Relaxed structures: Fm-3m K2Se(110) on P-43m Cu3TaS4(110)

1 cell of K2Se(110) on 1 of Cu3TaS4(110), with [1-10] along [001]; the film is strained by +0.9% and +0.9% in the plane and −0.7% along its normal. The learned potential PET-MAD placed the film on the substrate, for up to three pairs of terminations. DFT then relaxed up to 6 Å on each side of the interface, with the rest of the substrate held and the rest of the film rigid, and the same atoms of each slab alone.

The interface (15 Cu, 14 K, 20 S, 7 Se and 5 Ta atoms), relaxed in r2SCAN+rVV10:
61
Lattice="5.4481 0 0 0 7.7047 0 0 0 50.4" pbc="T T F"
S 4.171 4.212 6.918
Cu 2.97 6 7.369
Ta 2.741 3.852 8.734
S 1.366 2.035 8.777
Cu 0.016 3.923 8.832
S 1.402 5.798 8.919
S 4.036 3.804 10.65
Cu 2.653 1.918 10.694
Cu 2.778 5.724 10.771
S 4.054 7.703 10.769
Cu 0 0 12.649
Ta 2.724 0 12.649
S 1.391 1.885 12.649
S 1.391 5.819 12.649
S 4.057 0 14.534
Cu 2.724 1.926 14.575
S 4.057 3.852 14.615
Cu 2.724 5.779 14.575
S 1.391 1.967 16.501
Cu 0 3.852 16.501
Ta 2.724 3.852 16.501
S 1.391 5.738 16.501
Cu 2.724 1.926 18.427
S 4.057 3.852 18.386
Cu 2.724 5.779 18.427
S 4.057 0 18.468
Cu 0 0 20.353
Ta 2.724 0 20.353
S 1.391 1.885 20.353
S 1.391 5.819 20.353
S 4.058 0.015 22.236
Cu 2.721 1.952 22.249
S 4.038 3.876 22.326
Cu 2.727 5.788 22.304
S 1.341 2.003 24.103
Ta 2.727 3.819 24.233
Cu 0.014 3.905 24.158
S 1.473 5.777 24.277
Cu 3.033 5.883 25.966
S 4.089 3.862 26.074
K 0.617 1.545 27.154
Se 3.302 7.399 27.664
K 0.534 5.59 27.771
Se 0.618 3.399 30.138
K 3.34 1.564 30.178
K 3.325 5.263 30.211
K 0.61 1.472 32.83
K 0.611 5.329 32.83
Se 3.334 7.253 32.83
K 3.335 1.477 35.512
Se 0.611 3.401 35.512
K 3.334 5.324 35.512
K 0.61 1.472 38.194
K 0.611 5.329 38.194
Se 3.334 7.253 38.194
K 3.331 1.499 40.824
K 3.33 5.306 40.821
Se 0.603 3.403 40.947
Se 3.326 7.254 43.371
K 0.605 1.322 43.514
K 0.606 5.49 43.511

The strained slab of Fm-3m K2Se(110) alone (14 K and 7 Se atoms), relaxed in r2SCAN+rVV10:
21
Lattice="5.4481 0 0 0 7.7047 0 0 0 30.24" pbc="T T F"
K 0.602 1.333 7.129
K 0.605 5.499 7.122
Se 3.327 7.267 7.263
Se 0.604 3.409 9.699
K 3.329 1.517 9.809
K 3.331 5.303 9.801
K 0.608 1.474 12.434
K 0.609 5.331 12.434
Se 3.333 7.254 12.434
K 3.333 1.478 15.116
Se 0.609 3.402 15.116
K 3.332 5.326 15.116
K 0.608 1.474 17.798
K 0.609 5.331 17.798
Se 3.333 7.254 17.798
K 3.329 1.501 20.427
K 3.329 5.307 20.424
Se 0.601 3.404 20.55
Se 3.325 7.256 22.975
K 0.603 1.323 23.118
K 0.604 5.491 23.115
